Relaxed structures from a DFT study of Zr(MeCp)2Me(OMe) adsorbed on α-cristobalite SiO2(101) with 4.9 single silanols per nm²

They can include metastable forms and reference structures, such as a clean host or a free molecule. Learned potentials proposed many of the starting structures, and made any amorphous part.

A slab (C14H36O65Si32Zr), relaxed in r2SCAN+rVV10 with the first 40 atoms held:
148
Lattice="12.8567 0 0 -2.0524 12.6918 0 0 0 32" pbc="T T F"
H 7.08 2.814 5
H 3.353 5.987 5
H -0.375 9.16 5
H 8.755 12.333 5
H 1.73 0.184 5.474
H 10.859 3.357 5.474
H 7.132 6.53 5.474
H 3.405 9.703 5.474
O 5.86 1.102 6.332
O 2.133 4.275 6.332
O 11.262 7.448 6.332
O 7.535 10.621 6.332
Si 6.589 2.542 6.355
Si 2.862 5.715 6.355
Si -0.866 8.888 6.355
Si 8.264 12.061 6.355
Si 2.254 0.294 6.843
O 9.267 0.518 6.773
Si 11.383 3.467 6.843
O 5.539 3.691 6.773
Si 7.656 6.64 6.843
O 1.812 6.864 6.773
Si 3.929 9.813 6.843
O 10.941 10.037 6.773
O 0 2.816 6.898
O 9.129 5.989 6.898
O 5.402 9.162 6.898
O 1.675 12.335 6.898
Si 5.232 0.017 7.345
O 2.383 1.84 7.29
Si 1.505 3.19 7.345
O 11.512 5.013 7.29
Si 10.634 6.363 7.345
O 7.785 8.186 7.29
Si 6.907 9.536 7.345
O 4.058 11.358 7.29
O 7.806 2.577 7.414
O 4.078 5.75 7.414
O 0.351 8.923 7.414
O 9.48 12.096 7.414
Si 1.646 8.066 7.848
Si 10.777 11.237 7.846
Si 9.107 1.718 7.854
O 10.408 2.676 7.863
Si 5.378 4.894 7.859
O 6.683 5.845 7.864
O 2.953 9.015 7.866
O -0.775 12.191 7.864
O 5.279 0.628 8.837
O 1.525 3.822 8.832
O 10.653 7.011 8.819
O 6.955 10.165 8.827
O 1.409 7.498 9.342
O 10.555 10.646 9.328
O 8.926 1.15 9.355
O 5.188 4.363 9.379
O 9.219 5.33 10.236
O 5.488 8.503 10.218
Si 4.63 0.385 10.291
O 0.091 2.163 10.271
Si 0.875 3.576 10.286
Si 9.989 6.756 10.259
Si 6.296 9.91 10.274
O 1.738 11.692 10.27
O 3.636 1.622 10.603
O -0.131 4.788 10.641
O 8.963 7.946 10.614
O 5.28 11.122 10.595
Si 11.07 10.849 10.846
Si 9.405 1.352 10.891
Si 5.656 4.561 10.92
Si 1.928 7.692 10.859
O 3.393 7.045 11.02
O -0.321 10.199 11.018
O 10.878 0.741 11.13
O 7.132 3.957 11.155
O -1.639 12.414 11.213
O 9.505 2.919 11.274
O 2.058 9.248 11.273
O 5.777 0.369 11.428
Si 12.43 1.092 11.382
O 2.048 3.586 11.405
Si 8.688 4.303 11.378
O 5.748 6.114 11.365
O 11.161 6.777 11.372
Si 4.911 7.503 11.355
O 7.444 9.908 11.411
Si 1.2 10.618 11.357
O 8.354 0.575 11.836
Si 3.372 2.724 11.754
Si -0.381 5.932 11.758
Si 8.781 9.071 11.775
O 10.03 10.097 11.822
Si 5.071 12.217 11.774
O 4.619 3.751 11.871
O 0.907 6.912 11.851
O 5.046 8.322 12.742
O 8.906 5.003 12.841
O 1.356 11.312 12.821
O -0.207 1.704 12.87
H 3.378 1.064 13.25
H 0.707 1.724 13.183
O 3.043 1.965 13.161
H 9.815 4.999 13.171
O -0.77 5.287 13.2
H 8.563 7.401 13.22
O 8.649 8.36 13.225
H 4.991 10.499 13.166
O 4.903 11.462 13.198
H 1.753 10.763 13.515
H 4.996 7.834 13.602
H -0.119 4.762 13.674
H 2.569 5.674 13.696
H 2.42 8.743 13.859
H 6.656 6.107 14.017
H 4.617 4.195 14.737
C 2.296 5.717 14.743
H 0.634 7.199 14.756
H 3.315 9.982 14.78
C 2.613 9.146 14.858
C 6.416 6.509 15.006
O 5.092 6.993 15.022
H 7.127 7.308 15.24
C 1.288 6.541 15.305
H 1.67 9.508 15.28
H 3.626 3 15.553
C 4.035 4.009 15.64
H 6.315 9.567 15.556
H 6.538 5.701 15.734
C 2.934 5.005 15.788
H 5.238 10.925 15.874
Zr 3.509 7.468 16.141
C 5.824 10.138 16.348
H 4.708 4.023 16.5
C 1.305 6.355 16.702
H 6.613 10.618 16.932
C 2.328 5.416 17.001
C 4.977 9.269 17.22
H 0.654 6.837 17.416
H 3.064 10.391 17.351
C 3.643 9.523 17.627
H 6.31 7.545 17.657
C 5.354 8.03 17.791
H 2.58 5.043 17.982
C 3.199 8.448 18.43
C 4.263 7.517 18.529
H 2.228 8.358 18.893
H 4.254 6.595 19.089

A slab (C14H36O65Si32Zr), relaxed in r2SCAN+rVV10 with the first 40 atoms held:
148
Lattice="12.8567 0 0 -2.0524 12.6918 0 0 0 32" pbc="T T F"
H 7.08 2.814 5
H 3.353 5.987 5
H -0.375 9.16 5
H 8.755 12.333 5
H 1.73 0.184 5.474
H 10.859 3.357 5.474
H 7.132 6.53 5.474
H 3.405 9.703 5.474
O 5.86 1.102 6.332
O 2.133 4.275 6.332
O 11.262 7.448 6.332
O 7.535 10.621 6.332
Si 6.589 2.542 6.355
Si 2.862 5.715 6.355
Si -0.866 8.888 6.355
Si 8.264 12.061 6.355
Si 2.254 0.294 6.843
O 9.267 0.518 6.773
Si 11.383 3.467 6.843
O 5.539 3.691 6.773
Si 7.656 6.64 6.843
O 1.812 6.864 6.773
Si 3.929 9.813 6.843
O 10.941 10.037 6.773
O 0 2.816 6.898
O 9.129 5.989 6.898
O 5.402 9.162 6.898
O 1.675 12.335 6.898
Si 5.232 0.017 7.345
O 2.383 1.84 7.29
Si 1.505 3.19 7.345
O 11.512 5.013 7.29
Si 10.634 6.363 7.345
O 7.785 8.186 7.29
Si 6.907 9.536 7.345
O 4.058 11.358 7.29
O 7.806 2.577 7.414
O 4.078 5.75 7.414
O 0.351 8.923 7.414
O 9.48 12.096 7.414
Si 5.373 4.891 7.849
Si 1.648 8.066 7.845
Si 9.106 1.723 7.858
O 10.411 2.672 7.864
O 6.679 5.843 7.867
O 2.954 9.017 7.864
Si 10.781 11.238 7.855
O -0.774 12.194 7.863
O 5.27 0.653 8.826
O 1.538 3.831 8.819
O 10.669 6.976 8.836
O 6.942 10.143 8.841
O 5.138 4.309 9.338
O 1.417 7.493 9.332
O 8.912 1.2 9.379
O 10.601 10.675 9.358
O 0.078 2.158 10.227
O 9.195 5.32 10.247
O 1.771 11.659 10.223
Si 4.601 0.385 10.264
Si 0.86 3.578 10.253
Si 10.014 6.721 10.287
O 5.475 8.503 10.287
Si 6.303 9.895 10.3
O 3.574 1.584 10.602
O -0.157 4.782 10.581
O 9.01 7.942 10.615
O 5.297 11.119 10.623
Si 9.373 1.389 10.922
Si 5.635 4.492 10.865
Si 1.934 7.685 10.851
Si 11.074 10.88 10.896
O 7.105 3.857 11.047
O 3.396 7.026 11.007
O -0.304 10.279 11.137
O 10.849 0.783 11.151
O 2.08 9.246 11.245
O 5.759 6.049 11.277
O -1.686 12.447 11.284
O 5.753 0.393 11.401
Si 12.402 1.139 11.377
O 9.462 2.936 11.392
O 2.024 3.588 11.375
Si 8.62 4.322 11.388
O 11.166 6.706 11.422
Si 4.918 7.428 11.362
O 7.457 9.886 11.431
Si 1.25 10.625 11.366
Si 3.328 2.711 11.736
O 4.61 3.695 11.841
Si -0.337 5.885 11.761
O 0.893 6.931 11.822
Si 8.8 9.043 11.788
O 10.031 10.095 11.842
Si 5.033 12.237 11.761
O 8.331 0.571 11.853
O -0.245 1.854 12.832
O 8.746 5.152 12.768
O 5.071 8.11 12.83
O 1.488 11.31 12.828
H 0.668 1.874 13.152
O 2.946 1.997 13.152
H -0.587 4.194 13.183
O -0.415 5.142 13.198
H 8.655 7.334 13.187
O 8.64 8.301 13.219
H 2.396 11.276 13.159
O 4.711 11.506 13.183
H 3.35 1.142 13.341
H 5.066 10.617 13.3
H 6.761 2.753 13.389
H 5.323 7.508 13.548
H 8.73 4.771 13.678
H 6.072 5.395 13.802
H 9.345 2.061 14.175
C 6.593 2.519 14.432
H 8.87 0.418 14.581
H 4.5 3.219 14.748
C 6.007 5.753 14.832
H 10.642 5.545 14.87
H 6.528 6.717 14.91
C 8.899 1.444 14.956
H 4.953 5.889 15.092
C 5.392 2.767 15.15
C 7.523 1.906 15.3
H 10.857 3.832 15.255
O 8.919 4.524 15.352
C 10.3 4.738 15.52
H 9.556 1.465 15.827
Zr 7.134 4.29 16.195
H 8.251 7.727 16.199
C 5.58 2.32 16.471
C 6.907 1.817 16.573
H 10.537 4.994 16.557
H 9.663 7.102 17.047
C 8.618 7.383 17.168
H 4.854 2.361 17.268
H 5.72 6.928 17.339
H 7.359 1.383 17.453
C 6.391 6.178 17.73
C 7.805 6.252 17.708
H 8.584 8.237 17.85
C 6.007 4.963 18.342
C 8.289 5.067 18.315
H 9.33 4.809 18.447
H 4.995 4.627 18.506
C 7.187 4.272 18.706
H 7.238 3.314 19.2

A slab (C14H36O65Si32Zr), relaxed in r2SCAN+rVV10 with the first 40 atoms held:
148
Lattice="12.8567 0 0 -2.0524 12.6918 0 0 0 32" pbc="T T F"
H 7.08 2.814 5
H 3.353 5.987 5
H -0.375 9.16 5
H 8.755 12.333 5
H 1.73 0.184 5.474
H 10.859 3.357 5.474
H 7.132 6.53 5.474
H 3.405 9.703 5.474
O 5.86 1.102 6.332
O 2.133 4.275 6.332
O 11.262 7.448 6.332
O 7.535 10.621 6.332
Si 6.589 2.542 6.355
Si 2.862 5.715 6.355
Si -0.866 8.888 6.355
Si 8.264 12.061 6.355
Si 2.254 0.294 6.843
O 9.267 0.518 6.773
Si 11.383 3.467 6.843
O 5.539 3.691 6.773
Si 7.656 6.64 6.843
O 1.812 6.864 6.773
Si 3.929 9.813 6.843
O 10.941 10.037 6.773
O 0 2.816 6.898
O 9.129 5.989 6.898
O 5.402 9.162 6.898
O 1.675 12.335 6.898
Si 5.232 0.017 7.345
O 2.383 1.84 7.29
Si 1.505 3.19 7.345
O 11.512 5.013 7.29
Si 10.634 6.363 7.345
O 7.785 8.186 7.29
Si 6.907 9.536 7.345
O 4.058 11.358 7.29
O 7.806 2.577 7.414
O 4.078 5.75 7.414
O 0.351 8.923 7.414
O 9.48 12.096 7.414
Si 5.38 4.892 7.849
Si 9.106 1.719 7.85
O 10.407 2.676 7.864
O 6.679 5.85 7.863
Si 1.649 8.062 7.851
O 2.951 9.018 7.864
Si 10.781 11.238 7.854
O -0.775 12.196 7.864
O 5.208 0.671 8.82
O 1.532 3.845 8.817
O 10.646 7.017 8.82
O 6.926 10.165 8.829
O 5.221 4.296 9.342
O 1.445 7.454 9.333
O 8.922 1.143 9.35
O 10.604 10.669 9.357
O 0.066 2.185 10.215
Si 4.58 0.454 10.29
Si 0.852 3.602 10.253
O 9.187 5.387 10.26
Si 9.982 6.8 10.268
O 5.446 8.582 10.316
Si 6.252 9.981 10.281
O 1.755 11.724 10.312
O -0.174 4.806 10.584
O 8.977 8.013 10.617
O 5.266 11.224 10.562
O 3.573 1.664 10.664
Si 9.407 1.373 10.876
Si 5.689 4.562 10.87
Si 1.94 7.674 10.86
Si 11.089 10.89 10.889
O 10.877 0.765 11.138
O 3.406 7.043 11.087
O -0.305 10.27 11.148
O 9.534 2.947 11.226
O 7.149 3.938 11.18
O 5.822 6.135 11.178
O 2.067 9.245 11.185
O -1.651 12.46 11.252
O 5.789 0.504 11.359
Si 12.428 1.145 11.359
O 1.997 3.618 11.392
Si 8.699 4.32 11.379
O 11.15 6.807 11.388
Si 4.933 7.471 11.386
O 7.428 10.01 11.396
Si 1.251 10.622 11.398
Si -0.393 5.928 11.733
Si 5.036 12.305 11.749
Si 3.352 2.824 11.78
O 4.619 3.825 11.831
O 0.888 6.906 11.829
Si 8.745 9.146 11.755
O 10.022 10.134 11.844
O 8.362 0.622 11.858
O -0.198 1.839 12.818
O 8.961 4.949 12.866
O 5.061 8.018 12.902
O 1.484 11.182 12.901
H 9.893 4.976 13.135
O -0.776 5.2 13.144
O 4.714 11.525 13.112
H 0.693 1.774 13.187
H 5.935 8.29 13.203
O 8.408 8.448 13.188
H 2.405 11.213 13.194
O 3.046 2.213 13.253
H -0.376 4.343 13.329
H 8.78 7.577 13.357
H 5.938 1.324 13.553
H 7.859 12.157 13.631
H 9.662 2.338 13.779
H 3.789 2.103 13.86
H 5.035 11.788 14.023
H 9.547 12.468 14.007
H 7.185 3.625 14.131
C 5.949 1.809 14.518
C 8.561 12.313 14.451
C 9.813 2.07 14.814
C 6.61 3.024 14.82
H 6.398 10.207 15.041
H 8.61 11.401 15.046
H 3.601 0.114 15.182
C 10.248 0.803 15.287
H 3.012 11.898 15.539
O 5.527 12.024 15.496
C 5.3 1.335 15.693
C 4.485 0.087 15.823
C 9.677 2.943 15.927
H 9.374 3.978 15.881
C 6.035 10.771 15.906
Zr 7.847 1.236 16.112
C 6.387 3.303 16.186
H 5.24 10.194 16.388
H 6.858 10.884 16.618
C 10.31 0.888 16.693
C 5.585 2.266 16.719
H 6.761 4.158 16.729
H 2.098 12.644 16.852
C 9.965 2.207 17.092
H 10.581 0.079 17.357
H 5.242 2.191 17.74
H 9.927 2.57 18.107
C 7.57 0.734 18.315
H 6.632 0.182 18.433
H 8.387 0.092 18.661
H 7.528 1.598 18.986

A slab (C14H36O65Si32Zr), relaxed in r2SCAN+rVV10 with the first 40 atoms held:
148
Lattice="12.8567 0 0 -2.0524 12.6918 0 0 0 32" pbc="T T F"
H 7.08 2.814 5
H 3.353 5.987 5
H -0.375 9.16 5
H 8.755 12.333 5
H 1.73 0.184 5.474
H 10.859 3.357 5.474
H 7.132 6.53 5.474
H 3.405 9.703 5.474
O 5.86 1.102 6.332
O 2.133 4.275 6.332
O 11.262 7.448 6.332
O 7.535 10.621 6.332
Si 6.589 2.542 6.355
Si 2.862 5.715 6.355
Si -0.866 8.888 6.355
Si 8.264 12.061 6.355
Si 2.254 0.294 6.843
O 9.267 0.518 6.773
Si 11.383 3.467 6.843
O 5.539 3.691 6.773
Si 7.656 6.64 6.843
O 1.812 6.864 6.773
Si 3.929 9.813 6.843
O 10.941 10.037 6.773
O 0 2.816 6.898
O 9.129 5.989 6.898
O 5.402 9.162 6.898
O 1.675 12.335 6.898
Si 5.232 0.017 7.345
O 2.383 1.84 7.29
Si 1.505 3.19 7.345
O 11.512 5.013 7.29
Si 10.634 6.363 7.345
O 7.785 8.186 7.29
Si 6.907 9.536 7.345
O 4.058 11.358 7.29
O 7.806 2.577 7.414
O 4.078 5.75 7.414
O 0.351 8.923 7.414
O 9.48 12.096 7.414
Si 10.776 11.239 7.848
Si 9.107 1.719 7.853
O 10.408 2.677 7.863
Si 5.377 4.894 7.858
O 6.683 5.843 7.864
Si 1.648 8.067 7.851
O 2.954 9.017 7.866
O -0.773 12.189 7.864
O 5.272 0.616 8.842
O 1.543 3.829 8.824
O 10.652 7.004 8.823
O 6.952 10.16 8.829
O 10.546 10.669 9.337
O 8.929 1.154 9.354
O 5.173 4.357 9.373
O 1.421 7.514 9.354
O 0.105 2.129 10.214
O 9.197 5.332 10.235
O 5.475 8.495 10.215
Si 4.628 0.371 10.298
Si 0.875 3.551 10.26
Si 9.979 6.751 10.262
Si 6.286 9.901 10.272
O 1.752 11.667 10.296
O 3.624 1.602 10.602
O -0.159 4.743 10.601
O 8.964 7.95 10.612
O 5.278 11.122 10.592
Si 9.402 1.362 10.89
Si 5.638 4.549 10.915
Si 1.912 7.679 10.884
Si 11.054 10.857 10.861
O -0.339 10.2 11.02
O 10.88 0.763 11.134
O 7.112 3.937 11.139
O 3.385 7.057 11.068
O 9.497 2.929 11.277
O -1.651 12.416 11.26
O 5.779 0.371 11.432
Si 12.434 1.108 11.367
O 2.03 3.562 11.394
Si 8.661 4.304 11.375
O 5.736 6.101 11.358
O 11.153 6.752 11.375
Si 4.916 7.502 11.372
O 2.011 9.226 11.352
O 7.432 9.898 11.411
Si 1.177 10.614 11.384
Si -0.402 5.873 11.731
O 8.357 0.575 11.831
Si 3.357 2.704 11.755
O 0.883 6.856 11.836
Si 8.772 9.067 11.78
O 10.015 10.1 11.831
Si 5.072 12.218 11.771
O 4.6 3.737 11.863
O 5.105 8.324 12.745
O -0.187 1.813 12.82
O 8.847 5.006 12.838
O 1.308 11.349 12.831
H 0.717 1.772 13.162
O 3.022 1.944 13.156
H 9.754 5.052 13.168
O -0.753 5.164 13.157
H 8.401 7.429 13.236
O 8.665 8.355 13.23
H 5.122 10.529 13.201
O 4.893 11.468 13.194
H 3.353 1.041 13.251
H -0.402 4.279 13.31
H 2.217 5.359 13.476
H 5.041 7.884 13.648
H 1.517 10.8 13.597
H 3.159 9.201 13.771
H 6.381 5.932 14.129
H 0.83 7.929 14.16
H 4.442 4.309 14.542
C 2.359 5.094 14.515
C 2.663 9.068 14.723
C 1.442 8.377 14.929
O 5.009 7.191 15.044
C 3.538 4.549 15.083
C 6.213 6.447 15.082
H 7.051 7.126 15.264
H 0.403 5.611 15.441
C 1.403 5.224 15.553
H 5.281 9.764 15.724
H 4.365 11.257 15.836
H 6.198 5.698 15.879
Zr 3.219 6.914 15.953
C 3.168 9.488 15.982
C 4.435 10.24 16.225
C 1.185 8.368 16.321
C 3.331 4.359 16.464
C 2.012 4.805 16.754
H 0.33 7.921 16.805
C 2.246 9.049 16.963
H 5.306 3.863 17.158
H 4.657 10.292 17.291
H 4.098 2.609 17.399
C 4.261 3.691 17.419
H 1.553 4.794 17.733
H 2.346 9.207 18.025
H 4.884 6.188 18.101
C 4.086 6.936 18.052
H 4.535 7.912 18.256
H 4.102 4.032 18.441
H 3.383 6.716 18.862

A slab (C14H36O65Si32Zr), relaxed in r2SCAN+rVV10 with the first 40 atoms held:
148
Lattice="12.8567 0 0 -2.0524 12.6918 0 0 0 32" pbc="T T F"
H 7.08 2.814 5
H 3.353 5.987 5
H -0.375 9.16 5
H 8.755 12.333 5
H 1.73 0.184 5.474
H 10.859 3.357 5.474
H 7.132 6.53 5.474
H 3.405 9.703 5.474
O 5.86 1.102 6.332
O 2.133 4.275 6.332
O 11.262 7.448 6.332
O 7.535 10.621 6.332
Si 6.589 2.542 6.355
Si 2.862 5.715 6.355
Si -0.866 8.888 6.355
Si 8.264 12.061 6.355
Si 2.254 0.294 6.843
O 9.267 0.518 6.773
Si 11.383 3.467 6.843
O 5.539 3.691 6.773
Si 7.656 6.64 6.843
O 1.812 6.864 6.773
Si 3.929 9.813 6.843
O 10.941 10.037 6.773
O 0 2.816 6.898
O 9.129 5.989 6.898
O 5.402 9.162 6.898
O 1.675 12.335 6.898
Si 5.232 0.017 7.345
O 2.383 1.84 7.29
Si 1.505 3.19 7.345
O 11.512 5.013 7.29
Si 10.634 6.363 7.345
O 7.785 8.186 7.29
Si 6.907 9.536 7.345
O 4.058 11.358 7.29
O 7.806 2.577 7.414
O 4.078 5.75 7.414
O 0.351 8.923 7.414
O 9.48 12.096 7.414
Si 9.108 1.722 7.844
O 10.408 2.678 7.863
Si 5.378 4.891 7.853
O 6.679 5.848 7.863
Si 1.649 8.064 7.853
O 2.953 9.018 7.864
Si 10.78 11.238 7.851
O -0.775 12.194 7.864
O 5.253 0.639 8.834
O 1.524 3.832 8.824
O 10.673 7.012 8.818
O 6.894 10.16 8.838
O 8.935 1.141 9.337
O 5.193 4.3 9.345
O 1.438 7.489 9.348
O 10.584 10.664 9.35
O 0.072 2.167 10.237
O 9.158 5.377 10.203
Si 9.975 6.774 10.244
O 1.72 11.676 10.247
Si 4.574 0.393 10.274
Si 0.854 3.587 10.266
O 5.44 8.541 10.314
Si 6.238 9.949 10.3
O 3.562 1.613 10.594
O -0.17 4.788 10.604
O 8.971 7.997 10.556
O 5.258 11.181 10.656
Si 9.402 1.398 10.863
Si 5.66 4.522 10.881
Si 1.917 7.682 10.884
Si 11.061 10.869 10.883
O 7.135 3.918 11.141
O 3.379 7.046 11.102
O -0.332 10.248 11.131
O 10.86 0.765 11.152
O 9.542 2.971 11.198
O 5.772 6.091 11.233
Si 8.679 4.326 11.347
O 2.045 9.246 11.268
O -1.676 12.436 11.262
O 5.71 0.4 11.422
Si 12.413 1.129 11.375
O 2.013 3.6 11.395
O 11.118 6.768 11.389
Si 4.912 7.451 11.4
O 7.418 9.952 11.411
Si 1.216 10.625 11.382
Si 3.338 2.737 11.741
Si -0.412 5.913 11.748
Si 8.743 9.086 11.731
O 8.321 0.67 11.807
O 4.61 3.732 11.827
O 0.857 6.909 11.833
O 9.998 10.102 11.835
Si 5.032 12.32 11.795
O -0.22 1.802 12.842
O 8.92 5.014 12.807
O 1.427 11.31 12.844
O 5.035 8.038 12.902
H 9.824 4.957 13.15
O 8.464 8.323 13.143
H 0.678 1.76 13.199
O 2.987 2.017 13.161
O -0.778 5.198 13.165
H 8.715 7.393 13.206
H 5.914 8.235 13.242
H 2.258 11.127 13.296
O 4.792 11.694 13.266
H 8.257 12.077 13.341
H 3.422 1.18 13.355
H -0.338 4.37 13.386
H 5.562 11.557 13.836
H 10.311 2.156 13.883
H -1.257 11.898 13.921
H 8.546 2.196 13.977
C 7.832 12.095 14.336
H 10.073 9.747 14.42
C 9.457 1.973 14.538
H 7.785 9.932 14.905
C -1.438 11.457 14.892
C 9.44 0.564 15.029
C 10.62 10.316 15.153
C 7.565 10.958 15.156
H 9.51 2.671 15.374
H 0.602 2.799 15.449
H 2.081 1.039 15.461
H 11.788 3.403 15.533
C -0.328 2.767 16.033
C -0.865 11.893 16.113
O 12.061 1.469 16.177
Zr 9.454 12.302 16.246
C 8.971 0.142 16.287
C 2.149 0.329 16.285
H 1.125 12.649 16.317
C 7.023 11.421 16.369
C 10.657 10.072 16.539
H -0.116 3.207 17.014
H 8.608 0.795 17.067
H 10.127 9.291 17.064
C -1.355 11.046 17.13
H 1.969 0.876 17.212
H 6.748 10.815 17.218
H -1.126 11.129 18.181
C 9.116 12.216 18.502
H 10.306 0.13 18.794
H 8.962 11.206 18.894
H 9.997 12.63 19.003

The free adsorbate (C14H20OZr), relaxed in r2SCAN+rVV10:
36
C14H20OZr
Zr -0.308 0.048 -0.018
C -0.696 2.029 -1.549
C -0.188 2.59 -0.351
C 1.126 3.278 -0.184
C -1.159 2.373 0.653
C -2.264 1.7 0.08
C -1.979 1.491 -1.286
H -0.182 2.012 -2.5
H 1.492 3.186 0.839
H 1.04 4.344 -0.412
H 1.878 2.851 -0.848
H -1.067 2.67 1.686
H -3.158 1.391 0.601
H -2.621 1.002 -2.002
C -0.125 -2.231 -1.148
C -0.093 -2.509 0.237
C 1.055 -3.086 1
C -1.358 -2.146 0.764
C -2.16 -1.647 -0.284
C -1.39 -1.689 -1.473
H 0.694 -2.376 -1.837
H 1.254 -4.113 0.685
H 0.844 -3.101 2.068
H 1.971 -2.512 0.848
H -1.646 -2.23 1.802
H -3.176 -1.292 -0.197
H -1.715 -1.386 -2.457
C -0.038 0.122 2.25
H 0.492 -0.767 2.602
H 0.575 0.994 2.5
H -0.97 0.202 2.819
C 2.81 -0.254 -0.995
O 1.584 0.13 -0.471
H 3.595 -0.156 -0.237
H 3.087 0.376 -1.85
H 2.797 -1.298 -1.336
